Relaxed structures: I41md TaAs(001) on I4/mmm La2O2Te(101)

12 cells of TaAs(001) on 5 of La2O2Te(101), with [320] along [1-5-1]; the film is strained by −0.3% and −0.4% in the plane and +0.5% along its normal. The learned potential PET-MAD placed the film on the substrate, for up to three pairs of terminations. DFT then relaxed up to 6 Å on each side of the interface, with the rest of the substrate held and the rest of the film rigid, and the same atoms of each slab alone.

The interface (48 As, 50 La, 50 O, 48 Ta and 25 Te atoms), relaxed in r2SCAN+rVV10:
221
Lattice="-10.2825 -6.8511 0 10.2825 -6.8511 0 0 0 43.2" pbc="T T F"
La 0 -13.298 6.783
La -6.17 -6.447 6.783
La -2.057 -6.447 6.783
La 2.056 -6.447 6.783
La 6.169 -6.447 6.783
O -2.057 -12.298 6.92
O 2.056 -12.298 6.92
O -4.113 -5.447 6.92
O 0 -5.447 6.92
O 4.113 -5.447 6.92
Te -4.112 -8.894 7.843
Te 0.001 -8.894 7.843
Te 4.114 -8.894 7.843
Te -2.056 -2.043 7.843
Te 2.057 -2.043 7.843
O 0 -12.569 8.883
O -6.169 -5.718 8.883
O -2.056 -5.718 8.883
O 2.057 -5.718 8.883
O 6.17 -5.718 8.883
La -2.056 -11.399 9.135
La 2.057 -11.399 9.135
La -4.113 -4.548 9.135
La 0 -4.548 9.135
La 4.113 -4.548 9.135
La -6.17 -7.463 10.518
La -2.057 -7.463 10.518
La 2.056 -7.463 10.518
La 6.169 -7.463 10.518
La 0 -0.612 10.518
O -8.226 -6.273 10.819
O -4.113 -6.273 10.819
O 0 -6.273 10.819
O 4.113 -6.273 10.819
O 8.226 -6.273 10.819
Te -4.113 -9.998 11.792
Te 0 -9.998 11.792
Te 4.113 -9.998 11.792
Te -2.057 -3.147 11.792
Te 2.057 -3.147 11.792
O -6.17 -6.881 12.773
O -2.056 -6.881 12.773
O 2.056 -6.881 12.773
O 6.17 -6.881 12.773
O 0 -0.03 12.773
La -8.226 -5.741 13.131
La -4.113 -5.741 13.131
La 0 -5.741 13.131
La 4.113 -5.741 13.131
La 8.226 -5.741 13.131
La -6.169 -8.639 14.375
La -2.056 -8.639 14.375
La 2.056 -8.639 14.375
La 6.169 -8.639 14.375
La 0 -1.788 14.375
O -8.226 -7.499 14.734
O -4.113 -7.499 14.734
O 0 -7.499 14.734
O 4.113 -7.499 14.734
O 8.226 -7.499 14.734
Te 0 -11.233 15.715
Te -6.169 -4.382 15.715
Te -2.057 -4.382 15.715
Te 2.056 -4.382 15.715
Te 6.169 -4.382 15.715
O -6.17 -8.116 16.696
O -2.056 -8.116 16.696
O 2.056 -8.116 16.696
O 6.17 -8.116 16.696
O 0 -1.265 16.696
La -8.226 -6.976 17.055
La -4.113 -6.976 17.055
La 0 -6.976 17.055
La 4.113 -6.976 17.055
La 8.226 -6.976 17.055
La -2.057 -9.874 18.299
La 2.057 -9.874 18.299
La -4.113 -3.023 18.299
La 0 -3.023 18.299
La 4.113 -3.023 18.299
O -4.113 -8.733 18.658
O 0 -8.733 18.658
O 4.113 -8.733 18.658
O -2.057 -1.882 18.658
O 2.057 -1.882 18.658
Te 0 -12.467 19.638
Te -6.17 -5.617 19.638
Te -2.057 -5.617 19.638
Te 2.057 -5.617 19.638
Te 6.169 -5.617 19.638
O -6.13 -9.316 20.578
O -2.056 -9.317 20.573
O 2.017 -9.316 20.578
O 6.141 -9.282 20.617
O 0.029 -2.431 20.617
La -8.156 -8.152 20.896
La -4.088 -8.16 20.901
La -0.024 -8.16 20.901
La 4.043 -8.152 20.896
La 8.226 -8.2 20.973
La -2.056 -11.125 22.331
La 1.951 -11.077 22.345
La 4.22 -4.226 22.345
La -4.259 -4.127 22.292
La 0.148 -4.127 22.292
O -4.049 -9.975 22.393
O -0.063 -9.975 22.393
O 3.988 -9.9 22.419
O 2.184 -3.049 22.419
O -2.056 -3.076 22.494
Te -6.037 -6.45 23.727
Te 1.928 -6.45 23.726
Te -2.055 -6.302 23.808
Te 6.314 -6.839 24.246
Te 10.142 -6.839 24.247
La -3.93 -8.824 24.507
La -0.18 -8.824 24.507
O -2.055 -10.384 24.623
La 3.65 -8.866 24.567
La 2.522 -2.015 24.567
O 1.72 -10.4 24.655
O 4.452 -3.549 24.655
O -4.633 -3.517 24.794
O 0.524 -3.517 24.794
La -2.054 -3.091 24.79
Ta 8.228 -6.953 26.636
Ta -2.054 -10.262 26.659
Ta 1.451 -10.297 26.685
Ta -5.587 -7.009 26.724
Ta 1.478 -7.009 26.724
Ta -2.055 -6.944 26.72
Ta -5.168 -3.545 26.668
Ta 1.06 -3.544 26.669
Ta 4.723 -3.446 26.685
Ta -8.988 -6.89 26.87
Ta 4.879 -6.89 26.87
Ta -2.055 -3.486 27.273
As -0.39 -11.973 27.579
As -7.317 -8.687 27.615
As 3.208 -8.687 27.615
As -3.8 -8.631 27.639
As -0.309 -8.631 27.639
As -7.158 -5.176 27.552
As 3.049 -5.176 27.552
As 6.563 -5.122 27.579
As -3.796 -5.372 27.686
As -0.313 -5.372 27.685
As 6.511 -8.559 27.765
As -0.338 -1.708 27.765
Ta 3.132 -10.367 29.594
Ta -3.776 -10.349 29.604
Ta -0.332 -10.349 29.604
Ta -7.213 -6.913 29.567
Ta 3.104 -6.913 29.567
Ta 6.503 -6.852 29.644
Ta 9.954 -6.852 29.644
Ta 3.042 -3.516 29.594
Ta -3.779 -6.967 29.66
Ta -0.33 -6.967 29.66
Ta -3.746 -3.53 29.672
Ta -0.363 -3.53 29.671
As -2.054 -12.021 30.6
As 1.39 -12.036 30.584
As -5.516 -8.658 30.578
As -2.054 -8.669 30.597
As 1.407 -8.658 30.578
As 4.804 -8.626 30.599
As -2.054 -5.258 30.623
As -5.49 -5.241 30.599
As 1.382 -5.241 30.599
As 4.783 -5.185 30.584
As 1.37 -1.774 30.599
As -2.054 -1.747 30.619
Ta -0.341 -12.067 32.552
Ta -7.196 -8.642 32.552
Ta -3.768 -8.642 32.552
Ta -0.341 -8.642 32.552
Ta 3.087 -8.642 32.552
Ta 6.514 -8.642 32.552
Ta -7.196 -5.216 32.552
Ta -3.768 -5.216 32.552
Ta -0.341 -5.216 32.552
Ta 3.087 -5.216 32.552
Ta 6.514 -5.216 32.552
Ta -0.341 -1.791 32.552
As -2.054 -10.355 33.54
As 1.373 -10.355 33.54
As 4.801 -10.355 33.54
As -8.909 -6.929 33.54
As -5.481 -6.929 33.54
As -2.054 -6.929 33.54
As 1.374 -6.929 33.54
As 4.801 -6.929 33.54
As 8.229 -6.929 33.54
As -2.054 -3.504 33.54
As 1.373 -3.504 33.54
As 4.801 -3.504 33.54
Ta -2.051 -12.07 35.547
Ta 1.376 -12.07 35.547
Ta -5.479 -8.645 35.547
Ta -2.051 -8.645 35.547
Ta 1.376 -8.645 35.547
Ta 4.804 -8.645 35.547
Ta -5.479 -5.219 35.547
Ta -2.051 -5.219 35.547
Ta 1.376 -5.219 35.547
Ta 4.804 -5.219 35.547
Ta -2.051 -1.794 35.547
Ta 1.376 -1.794 35.547
As -3.768 -10.357 36.509
As -0.34 -10.357 36.509
As 3.087 -10.357 36.509
As -7.195 -6.932 36.509
As -3.768 -6.932 36.509
As -0.34 -6.932 36.509
As 3.087 -6.932 36.509
As 6.515 -6.932 36.509
As 9.943 -6.932 36.509
As -3.768 -3.506 36.509
As -0.34 -3.506 36.509
As 3.087 -3.506 36.509

The strained slab of I41md TaAs(001) alone (48 As and 48 Ta atoms), relaxed in r2SCAN+rVV10:
96
Lattice="-10.2825 -6.8511 0 10.2825 -6.8511 0 0 0 24" pbc="T T F"
As -0.333 -12.094 6.3
As -0.333 -8.669 6.3
As -0.333 -5.243 6.3
As -0.333 -1.817 6.3
Ta -1.625 -10.382 7.841
Ta 0.957 -10.382 7.846
Ta -9.323 -6.956 7.843
Ta -1.623 -6.956 7.843
Ta 0.959 -6.956 7.843
Ta 8.66 -6.956 7.843
Ta -1.625 -3.53 7.84
Ta 0.956 -3.53 7.846
Ta 4.81 -10.382 8.208
Ta -5.475 -6.956 8.208
Ta 4.807 -6.956 8.209
Ta 4.81 -3.531 8.209
As -7.396 -8.67 8.429
As -3.551 -8.668 8.43
As 2.886 -8.669 8.428
As 6.731 -8.668 8.43
As -7.396 -5.243 8.429
As -3.551 -5.244 8.43
As 2.886 -5.243 8.429
As 6.731 -5.244 8.43
Ta -0.332 -10.382 10.4
Ta -0.331 -6.956 10.4
Ta 9.951 -6.956 10.4
Ta -0.332 -3.531 10.4
Ta -3.753 -10.382 10.476
Ta 3.09 -10.382 10.477
Ta -7.192 -6.956 10.476
Ta -3.753 -6.956 10.477
Ta 3.09 -6.956 10.476
Ta 6.529 -6.956 10.477
Ta -3.753 -3.531 10.476
Ta 3.09 -3.531 10.477
As -2.005 -12.095 11.442
As 1.342 -12.095 11.442
As -2.005 -8.669 11.442
As 1.342 -8.669 11.442
As -2.005 -5.244 11.441
As 1.342 -5.243 11.442
As -2.005 -1.818 11.442
As 1.342 -1.818 11.442
As -5.473 -8.669 11.484
As 4.81 -8.669 11.484
As -5.473 -5.244 11.484
As 4.81 -5.244 11.484
Ta -0.332 -12.095 13.437
Ta -7.187 -8.67 13.437
Ta -3.759 -8.67 13.437
Ta -0.332 -8.67 13.437
Ta 3.096 -8.67 13.437
Ta 6.523 -8.67 13.437
Ta -7.187 -5.244 13.437
Ta -3.759 -5.244 13.437
Ta -0.332 -5.244 13.437
Ta 3.096 -5.244 13.437
Ta 6.523 -5.244 13.437
Ta -0.332 -1.819 13.437
As -2.045 -10.383 14.425
As 1.383 -10.383 14.425
As 4.81 -10.383 14.425
As -8.9 -6.957 14.425
As -5.472 -6.957 14.425
As -2.045 -6.957 14.425
As 1.383 -6.957 14.425
As 4.81 -6.957 14.425
As 8.238 -6.957 14.425
As -2.045 -3.532 14.425
As 1.383 -3.532 14.425
As 4.81 -3.532 14.425
Ta -2.042 -12.098 16.431
Ta 1.386 -12.098 16.431
Ta -5.47 -8.672 16.431
Ta -2.042 -8.672 16.431
Ta 1.386 -8.672 16.431
Ta 4.813 -8.672 16.431
Ta -5.47 -5.247 16.431
Ta -2.042 -5.247 16.431
Ta 1.385 -5.247 16.431
Ta 4.813 -5.247 16.431
Ta -2.042 -1.821 16.431
Ta 1.385 -1.821 16.431
As -3.759 -10.385 17.394
As -0.331 -10.385 17.394
As 3.096 -10.385 17.394
As -7.186 -6.96 17.394
As -3.758 -6.959 17.394
As -0.331 -6.96 17.394
As 3.096 -6.96 17.394
As 6.524 -6.96 17.394
As 9.952 -6.96 17.394
As -3.759 -3.534 17.394
As -0.331 -3.534 17.394
As 3.096 -3.534 17.394
